Relaxed point defects in ScTi4N6 (Cmcm)

Each is one defect in a periodic cell, named by the atoms that it adds and removes. Nearby atoms may have rearranged, and its site needn't be the most stable one. Unless it was free, the lattice is the bulk crystal's, which may come from another functional.

Li in place of one Sc atom (LiN60Sc9Ti40), relaxed in r2SCAN:
110
Lattice="-7.3757 -4.93 0 7.3757 -4.93 0 0 0 15.2417" pbc="T T T"
Ti -1.467 -8.59 0.766
Ti 1.472 -8.589 0.766
Ti -2.95 -3.671 0.757
Ti 2.954 -3.671 0.757
Ti 0.002 -3.644 0.766
N 0.002 -7.186 1.2
N -2.941 -7.216 1.26
N 2.946 -7.216 1.26
N -1.472 -2.281 1.265
N 1.477 -2.281 1.265
Ti -4.415 -6.01 2.1
Ti -1.462 -6.015 2.109
Ti 1.466 -6.016 2.109
Ti 4.42 -6.01 2.1
Ti 0.002 -1.008 2.14
N -5.865 -4.622 2.408
N -2.956 -4.593 2.439
N 0.002 -4.583 2.442
N 2.961 -4.593 2.439
N 5.87 -4.622 2.408
Li 0.002 -8.291 3.812
N -4.404 -6.832 3.811
N -1.474 -6.771 3.811
N 1.478 -6.771 3.811
N 4.408 -6.832 3.811
Sc -4.52 -3.471 3.811
Sc -1.493 -3.483 3.811
Sc 1.497 -3.483 3.811
Sc 4.525 -3.471 3.811
N 0.002 -1.891 3.811
N -5.865 -4.622 5.215
N -2.956 -4.593 5.183
N 0.002 -4.583 5.18
N 2.961 -4.593 5.183
N 5.869 -4.622 5.215
Ti -4.415 -6.01 5.522
Ti -1.462 -6.016 5.513
Ti 1.466 -6.015 5.513
Ti 4.42 -6.01 5.522
Ti 0.002 -1.008 5.482
N -2.941 -7.216 6.363
N 0.002 -7.186 6.422
N 2.946 -7.216 6.363
N -1.472 -2.281 6.357
N 1.477 -2.281 6.357
Ti -1.467 -8.59 6.857
Ti 1.472 -8.589 6.857
Ti -2.95 -3.671 6.865
Ti 2.954 -3.671 6.865
Ti 0.002 -3.644 6.856
N 0.002 -9.856 7.631
N -4.418 -4.927 7.641
N -1.474 -4.915 7.634
N 1.479 -4.916 7.634
N 4.422 -4.927 7.641
Ti -2.946 -6.206 8.382
Ti 0.002 -6.208 8.367
Ti 2.95 -6.206 8.382
Ti -1.476 -1.274 8.373
Ti 1.481 -1.274 8.373
N -1.475 -7.573 8.909
N 1.48 -7.573 8.908
N -2.949 -2.643 8.898
N 0.002 -2.644 8.893
N 2.954 -2.643 8.898
Ti 0.002 -8.787 9.716
Ti -4.424 -3.858 9.716
Ti -1.469 -3.862 9.717
Ti 1.473 -3.862 9.717
Ti 4.429 -3.858 9.716
N -5.898 -5.272 10.069
N -2.944 -5.271 10.073
N 0.002 -5.261 10.076
N 2.948 -5.271 10.073
N 5.902 -5.272 10.069
N 0.002 -7.98 11.432
Sc -4.423 -6.387 11.432
Sc -1.472 -6.387 11.432
Sc 1.477 -6.387 11.432
Sc 4.427 -6.387 11.432
N -4.42 -3.051 11.432
N 4.424 -3.051 11.432
N -1.473 -3.046 11.432
N 1.477 -3.046 11.432
Sc 0.002 -1.454 11.432
N -5.898 -5.272 12.795
N -2.944 -5.271 12.791
N 0.002 -5.261 12.788
N 2.948 -5.271 12.791
N 5.902 -5.272 12.795
Ti 0.002 -8.787 13.148
Ti -4.424 -3.859 13.149
Ti -1.469 -3.862 13.147
Ti 1.473 -3.862 13.147
Ti 4.429 -3.858 13.149
N -1.475 -7.573 13.956
N 1.48 -7.573 13.956
N -2.949 -2.643 13.967
N 0.002 -2.644 13.971
N 2.954 -2.643 13.967
Ti -2.946 -6.206 14.482
Ti 0.002 -6.208 14.498
Ti 2.95 -6.206 14.482
Ti -1.477 -1.274 14.491
Ti 1.481 -1.274 14.491
N 0.002 -9.857 15.233
N -4.418 -4.927 15.223
N -1.474 -4.915 15.231
N 1.479 -4.915 15.23
N 4.422 -4.927 15.223

Li in place of one Ti atom (LiN60Sc10Ti39), relaxed in r2SCAN:
110
Lattice="-7.3757 -4.93 0 7.3757 -4.93 0 0 0 15.2417" pbc="T T T"
N 0.002 -9.854 0.004
N -4.423 -4.924 0.003
N -1.473 -4.926 0.01
N 1.478 -4.926 0.01
N 4.428 -4.924 0.003
Ti -1.472 -8.584 0.767
Ti 1.476 -8.584 0.767
Ti -2.947 -3.657 0.76
Ti 0.002 -3.653 0.764
Ti 2.951 -3.657 0.76
N -2.948 -7.211 1.274
N 0.002 -7.207 1.269
N 2.952 -7.212 1.274
N -1.473 -2.277 1.271
N 1.477 -2.277 1.271
Ti -4.423 -6.005 2.112
Ti -1.473 -6 2.112
Ti 1.477 -6 2.112
Ti 4.427 -6.005 2.112
Ti 0.002 -1.064 2.121
N -2.95 -4.586 2.448
N 2.954 -4.586 2.448
N -5.9 -4.586 2.454
N 0.002 -4.583 2.454
N 5.905 -4.586 2.454
N -4.422 -6.807 3.815
N -1.482 -6.796 3.816
N 1.487 -6.796 3.816
N 4.427 -6.807 3.815
Sc -4.426 -3.466 3.824
Sc -1.476 -3.475 3.844
Sc 1.481 -3.474 3.844
Sc 4.431 -3.466 3.824
N 0.002 -1.882 3.821
Sc 0.002 -8.375 3.892
N -5.893 -4.604 5.185
N -2.962 -4.573 5.169
N 0.002 -4.586 5.187
N 2.967 -4.573 5.169
N 5.898 -4.604 5.185
Ti -4.424 -5.973 5.543
Ti 4.428 -5.973 5.543
Ti 0.002 -1.068 5.549
Ti -1.456 -5.997 5.569
Ti 1.461 -5.997 5.569
N 0.002 -7.265 6.243
N -2.935 -7.202 6.35
N 2.939 -7.202 6.351
N -1.479 -2.284 6.354
N 1.483 -2.284 6.354
Ti -1.449 -8.547 6.901
Ti 1.453 -8.547 6.901
Ti 0.003 -3.686 6.907
Ti -2.958 -3.645 6.871
Ti 2.963 -3.644 6.871
N -4.403 -4.953 7.618
N 4.408 -4.953 7.618
N -1.506 -4.895 7.603
N 1.511 -4.896 7.603
N 0.002 -0.012 7.631
Li 0.002 -6.218 8.341
Ti -2.885 -6.21 8.354
Ti 2.89 -6.21 8.353
Ti -1.499 -1.282 8.38
Ti 1.504 -1.282 8.38
N -1.522 -7.652 8.859
N 1.527 -7.651 8.859
N 0.002 -2.666 8.879
N -2.967 -2.645 8.886
N 2.972 -2.644 8.886
Ti 0.003 -8.753 9.655
Ti -1.412 -3.955 9.689
Ti 1.417 -3.954 9.689
Ti -4.398 -3.867 9.694
Ti 4.404 -3.868 9.695
N -5.892 -5.277 10.055
N -2.916 -5.29 10.06
N 2.92 -5.29 10.06
N 5.896 -5.277 10.055
N 0.002 -5.196 10.167
N 0.002 -7.976 11.411
Sc -4.423 -6.4 11.409
Sc -1.465 -6.382 11.42
Sc 1.469 -6.382 11.419
Sc 4.427 -6.4 11.41
N -4.419 -3.057 11.428
N 4.424 -3.057 11.428
N -1.475 -3.039 11.431
N 1.48 -3.038 11.43
Sc 0.002 -1.459 11.407
N -5.9 -5.26 12.795
N -2.949 -5.264 12.797
N 0.002 -5.256 12.811
N 2.954 -5.264 12.797
N 5.904 -5.26 12.795
Ti 0.002 -8.776 13.122
Ti -4.423 -3.852 13.132
Ti 4.427 -3.852 13.132
Ti -1.472 -3.836 13.12
Ti 1.476 -3.837 13.119
N -1.472 -7.568 13.969
N 1.476 -7.568 13.969
N -2.95 -2.636 13.974
N 0.002 -2.634 13.978
N 2.954 -2.637 13.974
Ti -2.946 -6.194 14.48
Ti 0.002 -6.191 14.488
Ti 2.951 -6.194 14.48
Ti -1.472 -1.262 14.485
Ti 1.476 -1.262 14.485

Li in place of one N atom (LiN59Sc10Ti40), relaxed in r2SCAN:
110
Lattice="-7.3757 -4.93 0 7.3757 -4.93 0 0 0 15.2417" pbc="T T T"
Ti -1.475 -8.592 0.749
Ti 1.475 -8.592 0.749
Ti 0 -3.657 0.746
Ti -2.953 -3.662 0.758
Ti 2.953 -3.662 0.758
N 0 -7.219 1.25
N -2.948 -7.222 1.258
N 2.948 -7.222 1.258
N -1.476 -2.293 1.263
N 1.476 -2.293 1.263
Ti -4.426 -6.007 2.082
Ti -1.471 -6.011 2.089
Ti 1.471 -6.011 2.089
Ti 4.426 -6.007 2.082
Ti 0 -1.083 2.082
N -5.901 -4.588 2.432
N -2.949 -4.592 2.438
N 0 -4.594 2.435
N 2.949 -4.592 2.438
N 5.901 -4.588 2.432
Sc 0 -8.417 3.78
N -4.425 -6.809 3.8
N -1.47 -6.807 3.808
N 1.47 -6.807 3.808
N 4.425 -6.809 3.8
Sc -4.429 -3.474 3.798
Sc -1.474 -3.476 3.791
Sc 1.474 -3.476 3.791
Sc 4.429 -3.474 3.798
N 0 -1.882 3.797
N -5.908 -4.564 5.158
N -2.947 -4.58 5.156
N 0 -4.58 5.166
N 2.947 -4.58 5.156
N 5.908 -4.564 5.158
Ti -4.434 -5.994 5.516
Ti -1.486 -5.971 5.525
Ti 1.486 -5.971 5.525
Ti 4.434 -5.994 5.516
Ti 0 -1.06 5.512
N -2.945 -7.205 6.343
N 2.945 -7.205 6.343
N -1.482 -2.274 6.336
N 1.482 -2.274 6.336
N 0 -7.168 6.401
Ti -2.957 -3.628 6.835
Ti 2.957 -3.628 6.835
Ti -1.492 -8.584 6.862
Ti 1.492 -8.584 6.862
Ti 0 -3.62 6.863
N -4.426 -4.916 7.612
N 4.426 -4.916 7.612
N 0 -0.001 7.598
N -1.472 -4.911 7.65
N 1.472 -4.911 7.65
Ti 0 -6.286 8.243
Ti -1.447 -1.269 8.346
Ti 1.447 -1.269 8.346
Ti -2.949 -6.215 8.371
Ti 2.949 -6.215 8.371
N -1.455 -7.559 8.902
N 1.455 -7.559 8.902
N 0 -2.663 8.856
N -2.968 -2.638 8.874
N 2.968 -2.638 8.874
Ti -1.624 -3.834 9.551
Ti 1.624 -3.834 9.551
Ti 0 -8.776 9.713
Ti -4.468 -3.889 9.689
Ti 4.468 -3.889 9.689
N -5.905 -5.294 10.062
N -2.951 -5.294 10.068
N 2.951 -5.294 10.068
N 5.905 -5.294 10.062
Li 0 -4.25 11.288
N 0 -7.996 11.436
Sc -4.458 -6.413 11.411
Sc 4.458 -6.413 11.411
N -4.397 -3.095 11.433
N -1.458 -3.129 11.399
N 1.458 -3.129 11.399
N 4.397 -3.095 11.433
Sc 0 -1.464 11.4
Sc -1.55 -6.491 11.507
Sc 1.55 -6.491 11.507
N 0 -5.315 12.736
N -5.904 -5.309 12.783
N -2.969 -5.308 12.796
N 2.969 -5.308 12.796
N 5.904 -5.309 12.783
Ti -4.434 -3.897 13.149
Ti 4.434 -3.897 13.149
Ti 0 -8.822 13.153
Ti -1.525 -3.874 13.198
Ti 1.525 -3.874 13.198
N -1.475 -7.588 13.944
N 1.475 -7.588 13.944
N -2.952 -2.669 13.97
N 0 -2.671 13.984
N 2.952 -2.669 13.97
Ti -2.959 -6.234 14.488
Ti 0 -6.224 14.458
Ti 2.959 -6.234 14.488
Ti -1.466 -1.299 14.483
Ti 1.466 -1.299 14.483
N -4.429 -4.945 15.239
N -1.476 -4.938 15.213
N 1.476 -4.938 15.213
N 4.429 -4.945 15.239
N 0 -0.009 15.226

Mg in place of one Sc atom (MgN60Sc9Ti40), relaxed in r2SCAN:
110
Lattice="-7.3757 -4.93 0 7.3757 -4.93 0 0 0 15.2417" pbc="T T T"
Ti -1.473 -8.585 0.759
Ti 1.473 -8.585 0.759
Ti -2.951 -3.66 0.76
Ti 0 -3.655 0.762
Ti 2.951 -3.66 0.76
N 0 -7.192 1.217
N -2.949 -7.213 1.265
N 2.949 -7.213 1.265
N -1.474 -2.282 1.268
N 1.474 -2.282 1.268
Ti -4.424 -6.002 2.096
Ti -1.469 -6.013 2.105
Ti 1.469 -6.013 2.105
Ti 4.424 -6.002 2.096
Ti 0 -1.05 2.106
N -5.893 -4.598 2.428
N -2.954 -4.589 2.445
N 0 -4.585 2.446
N 2.954 -4.589 2.445
N 5.893 -4.598 2.428
Mg 0 -8.409 3.81
N -4.416 -6.817 3.81
N -1.458 -6.812 3.81
N 1.458 -6.812 3.81
N 4.416 -6.817 3.81
Sc -4.467 -3.471 3.81
Sc -1.483 -3.478 3.81
Sc 1.483 -3.478 3.81
Sc 4.467 -3.471 3.81
N 0 -1.882 3.81
N -5.893 -4.598 5.193
N -2.954 -4.589 5.176
N 0 -4.585 5.175
N 2.954 -4.589 5.176
N 5.893 -4.598 5.193
Ti -4.424 -6.002 5.525
Ti -1.469 -6.013 5.516
Ti 1.469 -6.013 5.516
Ti 4.424 -6.002 5.525
Ti 0 -1.05 5.514
N -2.949 -7.213 6.356
N 0 -7.192 6.404
N 2.949 -7.213 6.356
N -1.474 -2.282 6.353
N 1.474 -2.282 6.353
Ti -1.473 -8.585 6.862
Ti 1.473 -8.585 6.862
Ti -2.951 -3.66 6.861
Ti 0 -3.655 6.859
Ti 2.951 -3.66 6.861
N -4.423 -4.929 7.628
N -1.476 -4.923 7.627
N 1.476 -4.923 7.627
N 4.423 -4.929 7.628
N 0 0.001 7.63
Ti -2.949 -6.206 8.38
Ti 0 -6.21 8.369
Ti 2.949 -6.206 8.38
Ti -1.476 -1.276 8.379
Ti 1.476 -1.276 8.379
N -1.477 -7.576 8.899
N 1.477 -7.576 8.899
N -2.951 -2.646 8.891
N 0 -2.646 8.891
N 2.951 -2.646 8.891
Ti 0 -8.788 9.714
Ti -4.424 -3.857 9.714
Ti -1.471 -3.861 9.715
Ti 1.471 -3.861 9.715
Ti 4.424 -3.857 9.714
N -5.9 -5.274 10.069
N -2.948 -5.273 10.069
N 0 -5.267 10.073
N 2.948 -5.273 10.069
N 5.9 -5.274 10.069
N 0 -7.98 11.431
Sc -4.425 -6.384 11.431
Sc -1.474 -6.384 11.431
Sc 1.474 -6.384 11.431
Sc 4.425 -6.384 11.431
N -4.423 -3.05 11.431
N 4.423 -3.05 11.431
N -1.476 -3.048 11.431
N 1.476 -3.048 11.431
Sc 0 -1.455 11.431
N -5.9 -5.274 12.794
N -2.948 -5.273 12.793
N 0 -5.267 12.79
N 2.948 -5.273 12.793
N 5.9 -5.274 12.794
Ti 0 -8.788 13.148
Ti -4.424 -3.857 13.148
Ti -1.471 -3.861 13.147
Ti 1.471 -3.861 13.147
Ti 4.424 -3.857 13.148
N -1.477 -7.576 13.964
N 1.477 -7.576 13.964
N -2.951 -2.646 13.971
N 0 -2.646 13.972
N 2.951 -2.646 13.971
Ti -2.949 -6.206 14.483
Ti 0 -6.21 14.493
Ti 2.949 -6.206 14.483
Ti -1.476 -1.276 14.484
Ti 1.476 -1.276 14.484
N -4.423 -4.929 15.234
N -1.476 -4.923 15.236
N 1.476 -4.923 15.236
N 4.423 -4.929 15.234
N 0 0.001 15.233

Mg in place of one Ti atom (MgN60Sc10Ti39), relaxed in r2SCAN:
110
Lattice="-7.3757 -4.93 0 7.3757 -4.93 0 0 0 15.2417" pbc="T T T"
N 0 -9.856 0.004
N -4.426 -4.927 0.003
N -1.476 -4.927 0.007
N 1.476 -4.927 0.007
N 4.426 -4.927 0.003
Ti -1.474 -8.583 0.765
Ti 1.474 -8.583 0.765
Ti -2.95 -3.654 0.759
Ti 0 -3.652 0.761
Ti 2.95 -3.654 0.759
N -2.95 -7.21 1.27
N 0 -7.208 1.267
N 2.95 -7.21 1.27
N -1.475 -2.278 1.27
N 1.475 -2.278 1.27
Ti -4.425 -6.002 2.102
Ti -1.475 -6.001 2.102
Ti 1.475 -6.001 2.102
Ti 4.425 -6.002 2.102
Ti 0 -1.066 2.109
N -2.952 -4.586 2.447
N 0 -4.583 2.448
N 2.952 -4.586 2.447
N -5.902 -4.584 2.452
N 5.902 -4.584 2.452
N -4.425 -6.809 3.81
N -1.479 -6.802 3.811
N 1.479 -6.802 3.811
N 4.425 -6.809 3.81
Sc -4.428 -3.471 3.821
Sc -1.477 -3.474 3.822
Sc 1.477 -3.474 3.822
Sc 4.428 -3.471 3.821
N 0 -1.88 3.815
Sc 0 -8.389 3.859
N -5.899 -4.597 5.18
N -2.958 -4.58 5.165
N 0 -4.583 5.173
N 2.958 -4.58 5.165
N 5.899 -4.597 5.18
Ti -4.429 -5.991 5.533
Ti -1.474 -5.995 5.545
Ti 1.474 -5.995 5.545
Ti 4.429 -5.991 5.533
Ti 0 -1.063 5.537
N -2.942 -7.209 6.341
N 0 -7.238 6.299
N 2.942 -7.209 6.341
N -1.478 -2.285 6.352
N 1.478 -2.285 6.352
Ti -1.472 -8.565 6.889
Ti 1.472 -8.565 6.889
Ti -2.948 -3.655 6.864
Ti 0 -3.661 6.871
Ti 2.948 -3.655 6.864
N -4.413 -4.948 7.615
N -1.503 -4.905 7.598
N 1.503 -4.905 7.598
N 4.413 -4.948 7.615
N 0 -0.015 7.626
Mg 0 -6.241 8.317
Ti -2.942 -6.206 8.363
Ti 2.942 -6.206 8.363
Ti -1.485 -1.286 8.382
Ti 1.485 -1.286 8.382
N -1.515 -7.641 8.865
N 1.515 -7.641 8.865
N 0 -2.659 8.885
N -2.964 -2.646 8.888
N 2.964 -2.646 8.888
Ti 0 -8.795 9.688
Ti -4.407 -3.858 9.704
Ti -1.43 -3.919 9.71
Ti 1.43 -3.919 9.71
Ti 4.407 -3.858 9.704
N -5.9 -5.28 10.063
N -2.931 -5.287 10.063
N 2.931 -5.287 10.063
N 5.9 -5.28 10.063
N 0 -5.214 10.151
N 0 -7.981 11.419
Sc -4.423 -6.392 11.42
Sc -1.467 -6.378 11.425
Sc 1.467 -6.378 11.425
Sc 4.423 -6.392 11.42
N -4.422 -3.055 11.431
N 4.422 -3.055 11.431
N -1.479 -3.042 11.435
N 1.479 -3.042 11.435
Sc 0 -1.463 11.431
N -5.9 -5.267 12.797
N -2.951 -5.268 12.798
N 0 -5.261 12.811
N 2.951 -5.268 12.798
N 5.9 -5.267 12.797
Ti 0 -8.778 13.133
Ti -4.425 -3.854 13.14
Ti 4.425 -3.854 13.14
Ti -1.475 -3.846 13.136
Ti 1.475 -3.846 13.136
N -1.474 -7.572 13.973
N 1.474 -7.572 13.973
N -2.952 -2.641 13.977
N 0 -2.638 13.976
N 2.952 -2.641 13.977
Ti -2.949 -6.199 14.482
Ti 0 -6.197 14.488
Ti 2.949 -6.199 14.482
Ti -1.475 -1.267 14.486
Ti 1.475 -1.267 14.486

Mg in place of one N atom (MgN59Sc10Ti40), relaxed in r2SCAN:
110
Lattice="-7.3757 -4.93 0 7.3757 -4.93 0 0 0 15.2417" pbc="T T T"
N 1.467 -4.936 -0.001
Ti 1.486 -8.553 0.708
Ti -1.523 -8.514 0.692
Ti 0.003 -3.657 0.746
Ti 2.926 -3.659 0.73
Ti -2.945 -3.631 0.724
N -0.006 -7.208 1.25
N -1.484 -2.277 1.234
N 1.446 -2.263 1.217
N -2.958 -7.215 1.267
N 2.957 -7.22 1.271
Ti -0.111 -0.917 1.653
Ti -4.338 -5.965 1.962
Ti -1.456 -5.989 2.083
Ti 1.472 -6.039 2.054
Ti 4.415 -5.987 2.097
N -5.929 -4.582 2.429
N -0.003 -4.585 2.447
N 2.964 -4.604 2.44
N 5.896 -4.586 2.42
N -2.948 -4.586 2.452
Sc -0.04 -8.365 3.812
N -4.495 -6.84 3.811
N -1.488 -6.8 3.811
N 1.476 -6.792 3.811
N 4.48 -6.83 3.811
Sc 1.53 -3.723 3.811
Sc -4.42 -3.459 3.811
Sc -1.48 -3.518 3.812
Sc 4.407 -3.446 3.811
Mg 1.13 -1.059 3.812
N -5.929 -4.581 5.194
N -2.948 -4.586 5.17
N -0.003 -4.585 5.175
N 2.964 -4.604 5.183
N 5.896 -4.586 5.202
Ti -1.456 -5.989 5.54
Ti 4.415 -5.986 5.526
Ti 1.472 -6.038 5.569
Ti -4.338 -5.962 5.663
Ti -0.111 -0.916 5.97
N -2.958 -7.215 6.356
N -0.007 -7.207 6.373
N 2.957 -7.219 6.352
N -1.484 -2.276 6.388
N 1.446 -2.262 6.405
Ti 1.485 -8.553 6.915
Ti -1.523 -8.514 6.931
Ti 0.003 -3.657 6.877
Ti 2.926 -3.658 6.893
Ti -2.944 -3.63 6.9
N -4.429 -4.949 7.625
N -1.478 -4.932 7.635
N 1.467 -4.936 7.623
N 4.408 -4.924 7.665
N 7.362 -4.92 7.681
Ti -2.949 -6.211 8.396
Ti -0.006 -6.223 8.381
Ti 2.941 -6.215 8.383
Ti -1.52 -1.312 8.429
Ti 1.49 -1.335 8.412
N -1.48 -7.589 8.897
N 1.468 -7.59 8.901
N -2.967 -2.665 8.904
N -0.013 -2.66 8.927
N 2.945 -2.66 8.909
Ti -0.005 -8.831 9.707
Ti -4.432 -3.886 9.714
Ti -1.473 -3.886 9.726
Ti 1.46 -3.888 9.733
Ti 4.404 -3.885 9.716
N -5.907 -5.284 10.091
N -2.957 -5.292 10.081
N -0.007 -5.295 10.078
N 2.935 -5.295 10.081
N 5.883 -5.284 10.099
N -0.011 -8.004 11.432
Sc -4.431 -6.4 11.432
Sc -1.48 -6.417 11.432
Sc 1.463 -6.42 11.432
Sc 4.409 -6.4 11.432
N -4.433 -3.072 11.432
N -1.489 -3.067 11.432
N 1.469 -3.066 11.432
N 4.414 -3.063 11.432
Sc -0.011 -1.476 11.432
N -5.907 -5.284 12.773
N -2.957 -5.292 12.784
N -0.007 -5.295 12.786
N 2.935 -5.295 12.784
N 5.883 -5.283 12.766
Ti -4.432 -3.885 13.149
Ti -1.473 -3.885 13.138
Ti 1.459 -3.887 13.131
Ti 4.404 -3.884 13.147
Ti -0.005 -8.829 13.155
N -0.013 -2.66 13.937
N -1.48 -7.59 13.967
N 1.468 -7.591 13.964
N -2.967 -2.665 13.96
N 2.945 -2.66 13.955
Ti -1.52 -1.312 14.434
Ti -2.949 -6.21 14.468
Ti -0.006 -6.223 14.483
Ti 2.941 -6.214 14.481
Ti 1.491 -1.335 14.452
N -4.428 -4.949 15.24
N -1.478 -4.932 15.229
N 4.408 -4.924 15.199
N 7.362 -4.922 15.185

W in place of one Sc atom (N60Sc9Ti40W), relaxed in r2SCAN:
110
Lattice="-7.3757 -4.93 0 7.3757 -4.93 0 0 0 15.2417" pbc="T T T"
N -4.435 -4.929 0.025
N -1.477 -4.932 0.018
N 1.477 -4.932 0.018
N 4.435 -4.929 0.025
Ti -1.473 -8.551 0.695
Ti 1.473 -8.551 0.695
Ti -2.945 -3.647 0.768
Ti 0 -3.644 0.769
Ti 2.945 -3.647 0.768
N 0 -7.18 1.226
N -2.96 -7.213 1.292
N 2.96 -7.213 1.292
N -1.478 -2.277 1.275
N 1.478 -2.277 1.275
Ti -4.415 -5.997 2.08
Ti -1.46 -6.004 2.082
Ti 1.46 -6.004 2.082
Ti 4.415 -5.997 2.08
Ti 0 -1.047 2.128
N -2.946 -4.595 2.457
N 0 -4.594 2.458
N 2.946 -4.595 2.457
N -5.986 -4.516 2.503
N 5.986 -4.516 2.503
W 0 -8.57 3.81
N -1.344 -6.954 3.81
N 1.344 -6.954 3.81
N -4.419 -6.782 3.81
N 4.419 -6.782 3.81
Sc -4.441 -3.466 3.81
Sc -1.479 -3.476 3.81
Sc 1.479 -3.476 3.81
Sc 4.441 -3.466 3.81
N 0 -1.935 3.81
N -5.986 -4.516 5.118
N 5.986 -4.516 5.118
N -2.946 -4.595 5.163
N 0 -4.594 5.163
N 2.946 -4.595 5.163
Ti -4.415 -5.997 5.541
Ti -1.46 -6.004 5.539
Ti 1.46 -6.004 5.539
Ti 4.415 -5.997 5.541
Ti 0 -1.047 5.493
N -2.96 -7.213 6.329
N 2.96 -7.213 6.329
N -1.478 -2.277 6.346
N 1.478 -2.277 6.346
N 0 -7.18 6.394
Ti -1.473 -8.551 6.925
Ti 1.473 -8.551 6.925
Ti -2.945 -3.647 6.852
Ti 0 -3.644 6.852
Ti 2.945 -3.647 6.852
N 0 -9.859 7.627
N -4.435 -4.929 7.596
N -1.477 -4.932 7.603
N 1.477 -4.932 7.603
N 4.435 -4.929 7.596
Ti -2.962 -6.209 8.366
Ti 0 -6.205 8.361
Ti 2.962 -6.209 8.366
Ti -1.466 -1.281 8.367
Ti 1.466 -1.281 8.367
N -1.478 -7.585 8.873
N 1.478 -7.585 8.873
N -2.951 -2.65 8.882
N 0 -2.652 8.879
N 2.951 -2.65 8.882
Ti 0 -8.801 9.716
Ti -4.422 -3.861 9.714
Ti -1.474 -3.861 9.709
Ti 1.474 -3.861 9.709
Ti 4.422 -3.861 9.714
N -5.898 -5.278 10.068
N -2.95 -5.276 10.061
N 0 -5.273 10.069
N 2.95 -5.276 10.061
N 5.898 -5.278 10.068
N 0 -7.975 11.431
Sc -4.426 -6.383 11.431
Sc -1.473 -6.373 11.431
Sc 1.473 -6.373 11.431
Sc 4.426 -6.383 11.431
N -1.476 -3.054 11.431
N 1.476 -3.054 11.431
N -4.429 -3.049 11.431
N 4.429 -3.049 11.431
Sc 0 -1.457 11.431
N -5.898 -5.278 12.795
N -2.95 -5.276 12.802
N 0 -5.273 12.794
N 2.95 -5.276 12.802
N 5.898 -5.278 12.795
Ti 0 -8.801 13.147
Ti -4.422 -3.861 13.149
Ti 4.422 -3.861 13.149
Ti -1.474 -3.861 13.153
Ti 1.474 -3.861 13.153
N -1.478 -7.585 13.99
N 1.478 -7.585 13.99
N -2.951 -2.65 13.98
N 0 -2.652 13.984
N 2.951 -2.65 13.98
Ti -2.962 -6.209 14.496
Ti 0 -6.205 14.501
Ti 2.962 -6.209 14.496
Ti -1.466 -1.281 14.495
Ti 1.466 -1.281 14.495
N 0 -9.859 15.236

W in place of one Ti atom (N60Sc10Ti39W), relaxed in r2SCAN:
110
Lattice="-7.3757 -4.93 0 7.3757 -4.93 0 0 0 15.2417" pbc="T T T"
N -4.422 -4.932 0.007
N 4.422 -4.932 0.007
Ti -1.487 -8.563 0.767
Ti 1.487 -8.563 0.767
Ti -2.951 -3.656 0.759
Ti 2.951 -3.656 0.759
Ti 0 -3.647 0.754
N -2.951 -7.21 1.265
N 0 -7.211 1.277
N 2.951 -7.21 1.265
N -1.471 -2.272 1.254
N 1.471 -2.272 1.254
Ti -4.423 -5.997 2.084
Ti -1.47 -6 2.096
Ti 1.47 -6 2.096
Ti 4.423 -5.997 2.084
Ti 0 -1.069 2.096
N -5.905 -4.585 2.443
N -2.95 -4.578 2.448
N 0 -4.577 2.446
N 2.95 -4.578 2.448
N 5.905 -4.585 2.443
Sc 0 -8.401 3.803
N -4.427 -6.811 3.806
N -1.476 -6.807 3.811
N 1.476 -6.807 3.811
N 4.427 -6.811 3.806
Sc -4.424 -3.476 3.808
Sc -1.475 -3.485 3.809
Sc 1.475 -3.485 3.809
Sc 4.424 -3.476 3.808
N 0 -1.882 3.804
N -5.899 -4.584 5.163
N -2.947 -4.58 5.172
N 0 -4.579 5.173
N 2.947 -4.58 5.172
N 5.899 -4.584 5.163
Ti -4.419 -6.007 5.521
Ti -1.474 -5.998 5.534
Ti 1.474 -5.998 5.534
Ti 4.419 -6.007 5.521
Ti 0 -1.077 5.522
N -2.947 -7.214 6.351
N 0 -7.214 6.354
N 2.947 -7.214 6.351
N -1.475 -2.274 6.365
N 1.475 -2.274 6.365
Ti -1.481 -8.584 6.832
Ti 1.481 -8.584 6.832
Ti 0 -3.651 6.864
Ti -2.953 -3.648 6.857
Ti 2.953 -3.648 6.857
N 0 -9.857 7.61
N -4.419 -4.934 7.624
N -1.473 -4.933 7.624
N 1.473 -4.933 7.624
N 4.419 -4.934 7.624
Ti -1.476 -1.3 8.345
Ti 1.476 -1.3 8.345
Ti -2.956 -6.204 8.376
Ti 0 -6.233 8.397
Ti 2.956 -6.204 8.376
N -1.483 -7.589 8.88
N 1.483 -7.589 8.88
N 0 -2.657 8.882
N -2.942 -2.644 8.89
N 2.942 -2.644 8.89
Ti -4.431 -3.857 9.715
Ti -1.47 -3.859 9.7
Ti 1.47 -3.859 9.7
Ti 4.431 -3.857 9.715
W 0 -8.751 9.766
N -5.933 -5.268 10.07
N -2.952 -5.284 10.069
N 0 -5.288 10.076
N 2.952 -5.284 10.069
N 5.933 -5.268 10.07
N 0 -8.003 11.414
Sc -4.431 -6.388 11.437
Sc 4.431 -6.388 11.437
N -1.478 -3.057 11.428
N 1.478 -3.057 11.428
N -4.438 -3.04 11.431
N 4.438 -3.04 11.431
Sc 0 -1.465 11.449
Sc -1.496 -6.334 11.453
Sc 1.496 -6.334 11.453
N -5.905 -5.279 12.794
N -2.953 -5.277 12.791
N 0 -5.286 12.793
N 2.953 -5.277 12.791
N 5.905 -5.279 12.794
Ti -4.426 -3.855 13.148
Ti 4.426 -3.855 13.148
Ti -1.476 -3.854 13.154
Ti 1.476 -3.854 13.154
Ti 0 -8.868 13.301
N -1.473 -7.581 13.978
N 1.473 -7.581 13.978
N -2.955 -2.645 13.965
N 0 -2.65 13.973
N 2.955 -2.645 13.965
Ti -2.951 -6.208 14.488
Ti 0 -6.208 14.485
Ti 2.951 -6.208 14.488
Ti -1.491 -1.301 14.491
Ti 1.491 -1.301 14.491
N 0 -9.83 15.192
N -1.475 -4.928 15.238
N 1.475 -4.928 15.238
